Crystal record: MgCuPI (P4/mmm)

MgCuPI was derived from MgCuAsBr (P4/mmm; itself a randomly generated crystal) by replacing As by P, then replacing Br by I.

VASP relaxed the cell in PBE, with PBE PAW potentials (Mg, P, Cu, I), a 500 eV cutoff, Gaussian smearing of 0.1 eV. A copy was also relaxed with the machine-learned potential PET-OMat-S.

Computing times, on virtual CPUs of a shared server
Method | k-points | One run
PBE (VASP) | 10×10×7 | not given
SCAN (GPAW) | 10×10×7 | 3.4 min on 2 CPUs
PET-OMat-S | n/a | under 1 s on 1 CPU
One run is the wall time to compute the 4-atom cell from scratch, at fixed geometry with those k-points, plus any analysis of its bands, orbitals and charges, which differs between methods.

A machine-learned potential finds that this structure, once disturbed, distorts and gains at least 286 meV per atom. The density of states is a broadened average over interpolated bands, and can be 20% or more from the value at the Fermi level itself. The formation energy's elemental references include the I2 molecule and orthorhombic P. The Fermi velocity is from interpolated bands, which at times puts it 10 to 20% too low.

The crystal is tetragonal (P4/mmm). Its primitive cell in fractional coordinates:
a, b, c = 3.877, 3.877, 5.596 Å; α, β, γ = 90°, 90°, 90°
Mg 0 0 0
Cu 0.5 0.5 0.5
P 0.5 0.5 0
I 0 0 0.5

At 0 K, PET-OMat-S finds it unstable, with imaginary vibration at the zone centre (down to 111i cm⁻¹).

Property | Method and value
Formation energy (eV/atom) | PBE gives −0.058, PET-OMat-S gives −0.056
Volume per atom (Å³) | PBE gives 21.03, PET-OMat-S gives 20.84
Bulk modulus (GPa) | PET-OMat-S gives 62
Density of states at E_F (states/eV per atom) | PBE gives 0.62
Mean Fermi velocity (10⁵ m/s) | PBE gives 4.2

It has no band gap in PBE, and the states at the Fermi level are mainly P p and Cu d.